Relaxed structures from a DFT study of interstitial H in amorphous In-Ga-Zn oxide (In:Ga:Zn = 3:2:1)

They can include metastable forms and reference structures, such as a clean host or a free molecule. Learned potentials proposed many of the starting structures, and made any amorphous part.

A periodic cell (Ga24HIn36O102Zn12, charge -1), relaxed in HSE06:
175
Lattice="13.0751 0 0 0 13.0751 0 0 0 13.0751" pbc="T T T"
O 6.492 3.122 0.021
O 8.78 9.28 0.009
O 11.708 0.387 0.38
In 7.819 7.415 0.428
Zn 2.419 2.713 0.51
In 8.126 1.943 0.585
In 12.25 2.347 0.639
O 1.1 1.221 0.732
Zn 12.562 7.47 0.739
O 4.198 6.102 0.829
O 1.026 11.614 0.845
In 9.424 4.734 0.872
O 6.027 8.537 0.969
O 0.353 3.933 1.061
O 10.703 11.146 1.149
In 7.121 12.129 1.06
In 5.58 4.496 1.304
O 3.213 9.103 1.294
O 3.512 13.072 1.314
O 7.462 5.509 1.385
Ga 4.484 7.747 1.635
In 12.586 10.35 1.565
Ga 9.583 9.657 1.736
O 9.058 0.491 1.787
O 11.146 8.431 1.821
O 6.576 0.91 1.871
O 3.974 3.18 1.981
Ga 1.756 12.968 2.026
Zn 4.683 1.263 2.145
O 0.535 6.877 2.278
O 7.976 10.767 2.264
O 10.882 5.127 2.408
O 8.524 8.088 2.416
In 10.914 12.942 2.38
O 8.605 3.22 2.495
O 11.749 2.099 2.834
In 0.021 4.946 2.764
Ga 3.372 10.312 2.755
In 6.748 9.148 3.05
O 5.148 10.627 3.067
O 12.832 12.619 3.085
In 10.257 7.051 3.223
O 5.306 7.582 3.322
O 1.646 1.288 3.401
Zn 10.372 3.436 3.379
O 2.318 11.683 3.376
In 8.119 1.108 3.542
O 5.626 4.723 3.475
Zn 7.655 4.724 3.456
O 1.847 4.441 3.628
O 13.033 9.838 3.571
O 10.028 10.095 3.683
Ga 3.66 4.117 3.76
In 0.998 7.986 3.857
O 2.811 8.989 3.945
O 4.622 0.588 4.035
Ga 12.958 1.332 4.049
Zn 8.611 11.332 4.15
O 8.955 5.855 4.336
O 9.905 13.004 4.272
Ga 2.943 1.104 4.635
Ga 11.436 9.562 4.627
Ga 5.341 6.299 4.656
O 11.583 7.741 4.8
In 0.679 11.584 4.772
In 5.493 11.742 4.791
O 7.309 12.707 4.778
O 7.425 2.521 4.919
O 7.21 9.965 4.947
O 12.395 5.044 4.953
O 3.647 2.777 5.094
O 3.743 5.578 5.12
O 10.316 2.899 5.231
Zn 1.376 4.275 5.438
In 5.55 1.894 5.544
O 0.258 2.603 5.524
O 12.61 0.197 5.6
Ga 2.942 9.339 5.733
O 1.357 7.428 5.766
Ga 11.808 3.601 6.005
O 6.575 6.319 5.979
O 11.851 10.717 5.988
O 2.211 0.195 6.052
O 4.172 10.755 6.075
Ga 8.754 2.716 6.221
O 1.471 10.321 6.25
In 10.655 12.654 6.197
In 8.664 6.428 6.303
In 12.575 6.606 6.445
O 5.323 0.065 6.567
O 4.012 8.162 6.617
Ga 8.04 9.864 6.595
Zn 0.69 1.158 6.901
O 9.051 8.411 6.895
O 8.472 4.322 6.987
In 2.955 6.39 7.032
O 9.075 11.402 6.974
O 9.017 1.129 7.119
O 5.655 3.133 7.231
O 1.178 5.114 7.161
H 4.796 3.588 7.288
In 3.486 12.344 7.417
O 10.557 6.31 7.455
In 7.352 12.71 7.496
Zn 6.375 5.159 7.615
In 13.059 10.07 7.683
O 6.722 10.583 7.677
O 11.667 3.801 7.795
In 5.001 9.517 7.844
O 4.458 5.29 8.082
O 12.774 7.958 8.06
O 11.071 12.967 8.268
In 10.537 8.099 8.582
O 0.585 1.76 8.688
In 9.714 4.632 8.66
In 0.464 3.922 8.809
O 7.76 6.001 8.768
O 3.556 10.732 8.774
O 0.865 11.712 8.775
O 3.675 0.726 8.886
In 5.685 1.433 8.946
O 11.35 10.036 8.895
Ga 9.712 1.064 9.049
O 2.626 7.309 8.995
Zn 9.927 11.335 8.952
O 5.611 8.028 9.181
O 9.338 2.758 9.525
O 2.453 3.617 9.493
O 8.486 12.692 9.485
In 12.636 0.144 9.732
Ga 4.057 4.465 9.662
Ga 7.291 7.42 9.79
O 8.839 8.479 9.798
Ga 2.115 10.912 9.912
In 0.776 7.31 9.981
O 5.255 3.147 10.066
Ga 4.086 7.484 10.094
In 2.451 1.719 10.21
O 0.293 5.337 10.297
O 1.027 9.424 10.383
O 10.389 4.983 10.53
O 11.569 7.801 10.596
O 10.8 0.87 10.67
O 4.23 5.822 10.944
Ga 7.289 12.456 10.926
O 7.129 10.615 10.967
O 10.041 10.759 11.036
O 5.772 0.399 11.095
O 1.112 0.477 11.089
Zn 10.598 3.009 11.089
In 12.056 9.816 11.061
Ga 8.652 9.573 11.289
O 3.999 8.738 11.448
O 12.392 11.799 11.496
Ga 10.901 6.349 11.553
O 6.972 7.81 11.577
O 2.724 11.232 11.624
O 12.477 3.072 11.73
Zn 5.375 2.324 11.791
O 1.824 7.198 12.028
O 3.539 1.689 12.082
Ga 0.337 4.626 12.134
In 5.738 9.527 12.153
In 10.382 12.489 12.18
O 2.195 4.314 12.409
Ga 3.054 5.908 12.409
In 2.148 9.268 12.45
In 4.02 12.694 12.402
O 8.261 12.996 12.457
O 12.239 5.949 12.735
Ga 0.421 12.863 12.66
O 9.533 6.425 12.81
O 9.877 2.949 13.024
O 0.027 9.192 12.974
O 5.528 11.391 13.074
